Relaxed surfaces of RuB4C3Si3 (P3m1)

Miller indices refer to the conventional cell with roughly a = 3.0 Å, c = 13.6 Å. A slab's termination, or an adsorbate's site, needn't be the most stable one. Unless it was free, the lattice is the bulk crystal's, which may come from another functional.

A (10-10) slab (32 B, 24 C, 8 Ru and 24 Si atoms), relaxed in r2SCAN with the first 32 atoms held:
88
Lattice="6.0236 0 0 0 13.5356 0 0 0 23.9837" pbc="T T F"
Ru 0 0.047 10.688
Ru 3.012 0.047 10.688
B 0 2.177 10.688
B 3.012 2.177 10.688
C 0 3.727 10.688
C 3.012 3.727 10.688
Si 0 9.449 10.688
Si 3.012 9.449 10.688
B 0 11.469 10.688
B 3.012 11.469 10.688
Si 1.506 4.389 11.557
Si 4.518 4.389 11.557
C 1.506 6.26 11.557
C 4.518 6.26 11.557
B 0 1.376 12.427
B 3.012 1.376 12.427
Si 0 6.914 12.427
Si 3.012 6.914 12.427
C 0 8.786 12.427
C 3.012 8.786 12.427
B 0 12.009 12.427
B 3.012 12.009 12.427
Ru 1.506 0.047 13.296
Ru 4.518 0.047 13.296
B 1.506 2.177 13.296
B 4.518 2.177 13.296
C 1.506 3.727 13.296
C 4.518 3.727 13.296
Si 1.506 9.449 13.296
Si 4.518 9.449 13.296
B 1.506 11.469 13.296
B 4.518 11.469 13.296
C 0.026 8.747 7.201
C 2.988 8.749 7.197
Si 3.366 7.053 7.284
Si 5.671 7.051 7.289
B 0 1.333 7.603
B 3.013 1.332 7.604
B 1.506 2.206 7.737
B 4.518 2.216 7.731
B 0.004 12.035 7.688
B 3.008 12.036 7.688
Si 4.518 9.442 7.904
Si 1.507 9.4 7.997
B 1.506 11.457 7.978
B 4.518 11.482 7.954
C 1.505 3.638 8.07
C 4.518 3.645 8.07
Ru 1.505 0.074 8.28
Ru 4.519 0.084 8.279
Si 0.002 4.317 8.816
Si 3.009 4.318 8.813
C 0.021 6.203 8.898
C 2.989 6.203 8.888
Si 1.509 6.905 9.769
Si 4.513 6.914 9.79
C 1.506 8.789 9.81
C 4.517 8.806 9.781
B 1.507 12.001 9.878
B 4.517 12.008 9.875
B 1.506 1.4 9.96
B 4.517 1.4 9.965
C 6.021 6.282 14.13
Si 0 4.397 14.186
Si 3.012 4.404 14.194
C 3.012 6.278 14.309
B 1.539 1.427 15.012
B 4.485 1.427 15.012
B 1.513 12.06 15.038
B 4.511 12.06 15.037
Si 1.437 6.889 15.15
C 1.503 8.767 15.139
C 4.52 8.767 15.14
Si 4.586 6.889 15.152
Ru 0 0.05 15.559
Ru 3.012 0.064 15.615
B 3.012 11.527 15.642
B 0.001 2.034 15.725
B 3.011 2.184 15.672
Si 0 9.632 15.689
Si 3.011 9.62 15.71
B 0.001 11.533 15.655
C 3.012 3.715 16.042
C 0 3.485 16.052
Si 1.422 4.441 16.613
Si 4.603 4.44 16.617
C 0.746 6.093 16.694
C 5.278 6.093 16.694

A (0001) slab (4 B, 3 C, 1 Ru and 3 Si atoms), relaxed in r2SCAN with the first 3 atoms held:
11
Lattice="3.0118 0 0 -1.5059 2.6083 0 0 0 25.9358" pbc="T T F"
B 0 0 11.453
C 0 0 13.004
Si 0 1.739 13.665
B 0 0 7.254
B 1.506 0.869 7.568
Ru 0 0 9.321
B 1.506 0.869 10.63
C 0 1.739 15.556
Si 1.506 0.869 16.191
C 1.506 0.869 18.098
Si 0 0 18.69

A (11-20) slab (28 B, 21 C, 7 Ru and 21 Si atoms), relaxed in r2SCAN with the first 33 atoms held:
77
Lattice="5.2166 0 0 0 13.5356 0 0 0 23.4554" pbc="T T F"
Ru 0 0.047 10.222
B 3.478 1.376 10.222
B 0 2.177 10.222
C 0 3.727 10.222
Si 1.739 4.389 10.222
C 1.739 6.26 10.222
Si 3.478 6.914 10.222
C 3.478 8.786 10.222
Si 0 9.449 10.222
B 0 11.469 10.222
B 3.478 12.009 10.222
Ru 2.608 0.047 11.728
B 0.869 1.376 11.728
B 2.608 2.177 11.728
C 2.608 3.727 11.728
Si 4.347 4.389 11.728
C 4.347 6.26 11.728
Si 0.869 6.914 11.728
C 0.869 8.786 11.728
Si 2.608 9.449 11.728
B 2.608 11.469 11.728
B 0.869 12.009 11.728
Ru 0 0.047 13.234
B 3.478 1.376 13.234
B 0 2.177 13.234
C 0 3.727 13.234
Si 1.739 4.389 13.234
C 1.739 6.26 13.234
Si 3.478 6.914 13.234
C 3.478 8.786 13.234
Si 0 9.449 13.234
B 0 11.469 13.234
B 3.478 12.009 13.234
C 1.718 6.172 7.122
C 3.445 8.715 7.119
C 5.213 3.572 7.197
B 4.985 2.118 7.365
Si 1.547 4.427 7.367
Si 3.278 6.972 7.356
Si 4.963 9.547 7.424
Ru 0.244 0.001 7.45
B 3.691 0.978 7.607
B 4.813 11.489 7.611
B 3.632 12.715 7.557
Si 4.342 4.347 8.637
Si 0.865 6.882 8.615
Si 2.601 9.451 8.616
B 2.794 11.498 8.637
B 0.876 1.492 8.749
B 2.766 2.108 8.692
C 2.615 3.661 8.664
C 4.346 6.226 8.656
C 0.873 8.767 8.652
B 0.933 11.966 8.741
Ru 2.415 0.041 8.981
Ru 2.415 0.041 14.474
B 0.876 1.492 14.707
B 0.933 11.966 14.715
B 2.766 2.108 14.763
C 2.615 3.661 14.791
Si 4.342 4.347 14.819
C 4.346 6.226 14.8
Si 0.865 6.882 14.84
C 0.873 8.767 14.803
Si 2.601 9.451 14.839
B 2.794 11.498 14.819
B 3.691 0.978 15.848
B 4.813 11.489 15.845
B 3.632 12.715 15.899
Ru 0.244 0.001 16.005
Si 4.963 9.547 16.031
B 4.985 2.118 16.091
Si 1.547 4.427 16.088
Si 3.278 6.972 16.1
C 5.213 3.572 16.258
C 1.718 6.172 16.333
C 3.445 8.715 16.336

A (11-21) slab (28 B, 21 C, 7 Ru and 21 Si atoms), relaxed in r2SCAN with the first 29 atoms held:
77
Lattice="5.2166 0 0 2.6083 13.6191 0 0 0 24.7497" pbc="T T F"
C 2.608 3.205 10.463
Si 4.347 3.862 10.536
C 4.347 5.722 10.743
Si 6.086 6.372 10.816
C 6.086 8.233 11.023
Si 2.608 8.892 11.096
B 2.608 10.899 11.319
B 6.086 11.436 11.379
Ru 2.608 13 11.553
B 3.478 0.702 11.7
B 5.217 1.497 11.789
C 5.217 3.038 11.96
Si 1.739 3.696 12.033
C 1.739 5.556 12.24
Si 3.478 6.205 12.312
C 3.478 8.066 12.519
Si 5.217 8.725 12.593
B 5.217 10.732 12.816
B 3.478 11.27 12.876
Ru 5.217 12.833 13.05
B 0.869 0.535 13.197
B 2.608 1.331 13.285
C 2.608 2.872 13.457
Si 4.347 3.529 13.53
C 4.347 5.389 13.737
Si 6.086 6.039 13.809
C 6.086 7.9 14.016
Si 2.608 8.559 14.089
B 2.608 10.566 14.313
C 2.718 3.308 7.482
B 2.532 1.88 7.745
Si 4.237 4.189 7.686
C 4.36 5.959 7.661
C 6.069 8.507 7.948
Si 5.912 6.747 7.978
B 3.226 0.272 8.141
B 1.564 0.66 8.175
Si 2.377 9.314 8.309
B 6.063 12.226 8.468
B 2.225 11.249 8.659
B 0.431 1.804 8.76
C 5.289 3.288 8.896
Si 1.781 3.984 8.939
Ru 7.745 13.344 8.953
C 1.761 5.847 9.178
Si 3.485 6.514 9.207
C 3.478 8.383 9.458
Si 5.205 9.062 9.501
B 5.292 11.087 9.753
B 3.472 11.587 9.916
Ru 5.077 13.167 10.144
B 0.883 0.949 10.352
B 2.487 1.69 10.639
B 6.092 11.135 14.323
Ru 2.615 12.658 14.434
B 3.513 0.423 14.627
B 5.252 1.157 14.815
C 5.233 2.699 14.997
Si 1.756 3.336 15.101
C 1.754 5.204 15.294
Si 3.487 5.855 15.399
C 3.495 7.721 15.562
Si 5.219 8.4 15.668
B 5.224 10.413 15.818
B 3.504 11.069 15.811
Ru 5.179 12.546 15.818
B 0.909 0.202 16.029
B 2.486 1.026 16.145
Si 4.188 3.332 16.378
C 2.653 2.45 16.461
Si 5.92 5.84 16.667
C 4.354 5.033 16.823
Si 2.415 8.393 16.881
C 6.095 7.553 17.082
B 2.383 10.342 17.092
B 6.13 11.186 17.065
Ru 2.536 12.361 17.137
